Relaxed surfaces of LiPb3SiS4Br3 (P63)

Miller indices refer to the conventional cell with roughly a = 10.9 Å, c = 6.1 Å. A slab's termination, or an adsorbate's site, needn't be the most stable one. Unless it was free, the lattice is the bulk crystal's, which may come from another functional.

A (10-10) slab (12 Br, 4 Li, 12 Pb, 16 S and 4 Si atoms), relaxed in r2SCAN with the first 26 atoms held:
48
Lattice="6.0627 0 0 0 10.9047 0 0 0 32.7921" pbc="T T F"
Pb 2.362 0.58 11.684
S 0.971 3.567 11.673
S 0.971 6.941 12.36
S 4.002 9.416 12.873
Pb 5.393 4.872 13.549
S 4.002 1.885 13.56
S 0.855 0 14.191
Si 4.794 0 14.191
Pb 2.362 8.444 14.942
Br 2.172 4.968 15.13
Br 5.203 7.123 15.815
Pb 2.362 1.881 15.946
S 4.002 10.508 16.138
Br 5.203 3.297 16.654
Li 0.691 5.452 17.338
Li 3.723 5.452 17.338
Br 2.172 7.607 18.023
S 0.971 0.396 18.539
Pb 5.393 9.024 18.731
Br 2.172 3.782 18.862
Br 5.203 5.937 19.547
Pb 5.393 2.461 19.735
Si 1.763 0 20.486
S 3.886 0 20.486
Pb 2.362 6.032 21.128
S 0.971 9.02 21.117
Br 5.181 9.216 7.166
Br 2.063 1.898 8.162
Li 3.642 10.779 8.237
Li 0.657 10.742 8.253
S 1.053 5.83 9.079
Pb 5.502 3.602 9.384
Br 2.17 9.166 9.568
Pb 5.451 7.877 10.143
Br 5.175 0.583 10.214
Si 1.778 5.473 11.046
S 3.903 5.436 11.066
S 1.002 1.501 21.821
S 3.915 3.929 22.34
S 4.003 7.322 23.111
Pb 5.511 10.44 23.104
S 0.798 5.28 23.528
Si 4.742 5.386 23.678
Pb 2.586 2.737 24.456
Br 2.051 10.213 24.611
Pb 2.168 7.112 25.124
Br 5.169 1.7 25.207
S 3.99 5.047 25.629

A (10-10) slab (12 Br, 4 Li, 12 Pb, 16 S and 4 Si atoms), relaxed in r2SCAN:
48
Lattice="6.0627 0 0 0 10.9047 0 0 0 33.3075" pbc="T T F"
Br 1.884 2.371 7.389
Li 0.931 0.217 7.785
S 1.015 5.91 8.45
Pb 5.568 3.566 8.644
Br 2.086 9.224 8.741
Br 5.159 0.563 9.427
Pb 5.441 7.896 9.664
Si 1.758 5.502 10.391
S 3.872 5.511 10.462
Pb 2.387 0.538 10.98
S 0.992 3.577 10.976
S 0.903 6.961 11.725
S 4.003 9.421 12.183
S 3.996 1.882 12.881
Pb 5.317 4.837 12.877
Si 4.799 0.002 13.507
S 0.859 10.899 13.497
Pb 2.355 8.436 14.256
Br 2.186 4.966 14.436
Br 5.202 7.108 15.125
Pb 2.361 1.871 15.258
S 4.007 10.502 15.452
Br 5.205 3.289 15.983
Li 3.72 5.444 16.65
Li 0.688 5.46 16.658
Br 2.173 7.616 17.324
S 0.975 0.402 17.855
Pb 5.392 9.034 18.049
Br 2.17 3.797 18.182
Br 5.217 5.939 18.872
Pb 5.386 2.469 19.051
S 3.891 0.006 19.81
Si 1.767 10.903 19.8
Pb 2.286 6.068 20.431
S 0.965 9.023 20.427
S 0.972 1.484 21.125
S 3.935 3.944 21.583
S 4.024 7.327 22.331
Pb 5.418 10.367 22.327
S 0.84 5.394 22.846
Si 4.789 5.402 22.916
Pb 2.41 3.008 23.644
Br 2.128 10.341 23.881
Br 5.118 1.68 24.567
Pb 2.537 7.339 24.663
S 4.046 4.994 24.857
Li 3.962 10.688 25.523
Br 4.916 8.534 25.919

A (21-31) slab (24 Br, 8 Li, 24 Pb, 32 S and 8 Si atoms), relaxed in r2SCAN with the first 36 atoms held:
96
Lattice="12.4767 0 0 1.1265 16.2686 0 0 0 27.491" pbc="T T F"
Li 0.336 0.492 11.47
Pb 3.416 13.217 11.887
S 8.008 7.945 12.142
Si 10.041 7.396 12.526
Pb 11.298 11.665 12.49
Br 4.412 3.248 12.593
S 8.011 11.863 12.619
Br 12.762 14.567 12.618
Pb 9.03 0.129 12.921
Br 2.515 0 12.991
Li 1.809 2.649 13.008
Br 1.068 5.249 12.989
Si 6.748 13.538 13.039
Pb 7.215 5.391 13.252
Br 11.649 2.001 13.386
Br 4.425 6.951 13.362
S 10.002 5.545 13.598
S 11.073 8.908 13.603
Pb 6.074 10.123 13.682
S 1.426 11.323 13.708
S 5.062 12.799 14.129
S 7.78 15.05 14.116
S 7.837 2.308 14.238
Pb 1.479 8.571 14.286
Li 3.282 4.807 14.546
Pb 5.235 1.263 14.963
S 10.954 12.259 15.218
Si 12.987 11.711 15.602
Pb 1.768 15.98 15.566
Br 2.105 2.613 15.694
Br 7.358 7.563 15.669
S 10.957 16.177 15.694
Pb 11.976 4.443 15.997
Br 5.461 4.315 16.067
Li 4.755 6.964 16.084
Br 4.014 9.563 16.065
Br 11.543 14.18 6.982
S 8.156 2.919 7.636
S 3.483 10.004 8.049
Pb 8.386 0.291 8.285
Pb 0.982 9.411 8.633
Li 13.071 15.116 8.62
Li 10.922 12.549 8.726
S 4.999 3.666 8.96
Br 9.686 10.283 9.245
Si 7.033 3.152 9.364
Pb 8.307 7.297 9.521
Br 2.873 15.261 9.469
S 5.298 7.48 9.622
Br 10.76 0.877 9.749
Si 4 9.146 9.885
Br 13.161 11.954 9.891
Pb 7.233 12.073 9.994
Pb 4.111 1.394 10.212
Br 9.604 13.986 10.343
Br 1.427 2.768 10.35
S 7.004 1.31 10.492
S 7.999 4.657 10.603
Pb 3.532 5.712 10.631
S 10.961 7.018 10.643
S 2.197 8.386 10.806
S 4.863 10.657 11.155
S 5.999 14.287 11.202
Pb 10.915 4.293 11.267
Si 8.552 1.569 16.106
Br 2.061 6.321 16.465
Pb 10.136 9.853 16.542
Br 7.371 11.311 16.524
S 1.65 13.208 16.605
S 12.956 9.858 16.668
Pb 8.908 14.419 16.669
S 4.325 15.696 16.764
S 9.527 3.222 17.084
S 6.931 0.836 17.252
S 10.95 6.697 17.394
Pb 4.679 12.963 17.681
Li 5.97 9.201 18.123
Pb 8.373 6.111 18.199
S 0.217 0.371 18.294
Pb 3.17 3.731 18.31
S 0.285 4.045 18.722
Pb 2.392 8.535 18.65
Si 3.452 16.193 18.656
Br 4.875 6.859 18.805
Br 10.524 11.898 18.766
Li 8.091 11.561 19.069
Pb 13.258 14.05 19.062
Br 7.023 13.843 19.209
Si 11.778 5.947 19.261
Br 8.243 8.82 19.301
Pb 10.596 2.653 19.533
S 3.32 1.442 19.669
Br 4.482 10.623 19.684
S 3.382 14.368 19.789
S 0.557 7.202 20.286
S 10.102 5.227 20.381

A (12-30) slab (18 Br, 6 Li, 18 Pb, 24 S and 6 Si atoms), relaxed in r2SCAN with the first 38 atoms held:
72
Lattice="6.0627 0 0 0 28.8511 0 0 0 29.0552" pbc="T T F"
S 0.971 4.385 11.739
S 0.855 16.486 12.148
Si 4.794 16.486 12.148
S 0.971 24.243 12.125
Br 2.172 1.08 12.541
S 0.971 20.831 12.58
Br 5.203 27.67 12.599
Br 5.203 9.224 12.945
Br 2.172 11.485 12.887
S 4.002 18.324 12.905
Si 1.763 22.669 13.338
S 3.886 22.669 13.338
S 4.002 14.912 13.361
S 4.002 5.919 13.747
Pb 2.362 8.262 14.202
Pb 5.393 12.092 14.349
Pb 5.393 25.021 14.381
Li 0.691 0 14.528
Li 3.723 0 14.528
Br 5.203 2.26 14.469
Br 2.172 26.591 14.586
Pb 2.362 3.83 14.674
Pb 2.362 16.759 14.706
Pb 5.393 20.589 14.853
S 0.971 22.932 15.308
S 0.855 6.182 15.717
Si 4.794 6.182 15.717
S 0.971 13.94 15.694
S 0.971 10.527 16.15
Br 2.172 19.627 16.11
Br 5.203 17.366 16.169
Br 2.172 1.181 16.456
S 4.002 8.02 16.475
Br 5.203 27.771 16.514
S 4.002 4.608 16.93
Si 1.763 12.365 16.907
S 3.886 12.365 16.907
S 4.002 24.466 17.317
Pb 5.258 3.818 7.696
S 0.976 5.662 8.521
S 1.063 2.293 8.927
Br 5.238 9.034 8.909
Br 2.303 11.607 8.956
Si 1.765 4.118 9.785
S 3.881 4.179 9.993
S 4.099 16.336 10.144
Li 0.746 10.309 10.373
Li 3.794 10.29 10.493
Pb 5.504 6.738 10.726
Pb 2.315 18.261 10.759
Br 5.3 12.586 10.945
Pb 2.61 13.722 10.999
Br 2.186 8.032 11.111
Pb 5.393 22.409 11.096
Pb 5.641 1.921 11.549
Pb 2.61 26.93 17.506
Br 5.217 20.819 17.944
Pb 2.362 6.442 17.959
Pb 5.641 15.129 18.056
Br 2.269 16.265 18.11
Pb 5.347 10.59 18.296
Pb 2.473 22.113 18.329
Li 0.763 18.561 18.562
Li 3.778 18.542 18.682
S 1.068 12.515 18.911
S 0.85 24.672 19.062
Si 4.796 24.733 19.27
Br 5.334 17.244 20.099
Br 2.207 19.817 20.146
S 4.095 26.558 20.128
S 4.008 23.189 20.534
Pb 2.226 25.033 21.359
